Relaxed surfaces of V14Cd3C7 (P-3m1)

Miller indices refer to the conventional cell with roughly a = 2.9 Å, c = 39.5 Å. A slab's termination, or an adsorbate's site, needn't be the most stable one. Unless it was free, the lattice is the bulk crystal's, which may come from another functional.

A (01-18) slab (35 C, 15 Cd and 70 V atoms), relaxed in r2SCAN with the first 38 atoms held:
120
Lattice="2.8952 0 0 0 44.3249 0 0 0 25.2023" pbc="T T F"
V 1.448 10.644 10.734
V 1.448 3.129 10.799
C 1.448 6.88 10.77
Cd 0 15.892 10.882
V 0 8.268 11.003
C 0 12.037 10.965
V 1.448 13.391 11.215
V 0 25.26 11.752
C 1.448 26.615 12.002
V 1.448 30.384 11.964
Cd 1.448 22.759 12.084
V 0 28.007 12.232
C 0 31.772 12.196
V 0 35.522 12.168
V 1.448 33.165 12.427
C 1.448 36.915 12.398
V 1.448 40.662 12.371
V 0 1.478 12.574
Cd 0 19.893 12.601
V 0 38.309 12.628
C 0 42.056 12.601
C 1.448 2.871 12.804
V 1.448 6.621 12.776
V 1.448 43.449 12.831
V 0 4.264 13.035
C 0 8.014 13.006
V 0 11.779 12.97
Cd 1.448 17.027 13.118
V 1.448 9.402 13.239
C 1.448 13.172 13.2
V 0 14.526 13.45
V 1.448 26.395 13.988
C 0 27.749 14.238
V 0 31.518 14.2
Cd 0 23.894 14.32
C 1.448 32.907 14.432
V 1.448 36.657 14.404
V 1.448 29.142 14.468
Cd 1.448 20.31 7.144
C 1.448 24.266 7.355
V 0 22.946 7.473
C 0 29.459 7.635
Cd 0 17.335 7.657
V 1.448 28.104 7.75
V 0 25.582 7.814
C 1.448 34.623 7.829
V 0 33.265 7.9
V 1.448 30.79 8.017
C 0 39.771 8.029
V 1.448 38.412 8.099
C 1.448 0.582 8.228
V 0 35.96 8.216
V 0 43.549 8.297
C 0 5.709 8.425
Cd 1.448 14.625 8.369
V 1.448 41.109 8.419
V 1.448 4.354 8.497
V 0 1.919 8.619
C 1.448 10.842 8.607
V 0 9.473 8.695
V 1.448 7.048 8.811
V 0 12.152 8.954
V 1.448 23.985 9.47
Cd 0 21.358 9.805
C 0 25.391 9.781
V 0 29.229 9.783
V 1.448 26.813 9.981
C 1.448 30.63 9.983
V 1.448 34.385 9.972
Cd 1.448 18.601 10.126
V 0 32.031 10.193
C 0 35.783 10.181
V 0 39.529 10.171
V 1.448 0.338 10.371
V 1.448 37.185 10.397
C 1.448 40.926 10.384
C 0 1.734 10.586
V 0 5.478 10.572
V 0 42.325 10.602
V 0 34.308 14.63
C 0 38.052 14.616
V 0 41.786 14.601
V 1.448 2.602 14.805
V 1.448 39.448 14.831
C 1.448 43.185 14.818
V 0 0.257 15.031
C 0 4.003 15.021
V 0 7.755 15.009
Cd 1.448 21.185 15.076
V 1.448 5.401 15.23
C 1.448 9.157 15.22
V 1.448 12.973 15.221
V 0 10.557 15.419
C 0 14.396 15.421
Cd 0 18.428 15.397
V 1.448 15.801 15.732
V 0 27.634 16.249
V 1.448 32.738 16.392
V 0 30.313 16.507
C 1.448 28.944 16.596
V 0 37.867 16.583
V 1.448 35.433 16.705
Cd 1.448 25.161 16.834
C 0 34.077 16.777
V 1.448 43.002 16.783
V 0 40.563 16.905
V 0 3.826 16.987
C 1.448 39.205 16.974
V 1.448 1.374 17.103
C 0 0.015 17.174
V 1.448 8.996 17.185
V 0 6.522 17.302
C 1.448 5.163 17.374
V 0 14.205 17.388
V 1.448 11.683 17.453
Cd 0 22.451 17.545
C 0 10.327 17.568
V 0 16.841 17.729
C 1.448 15.52 17.847
Cd 1.448 19.476 18.059
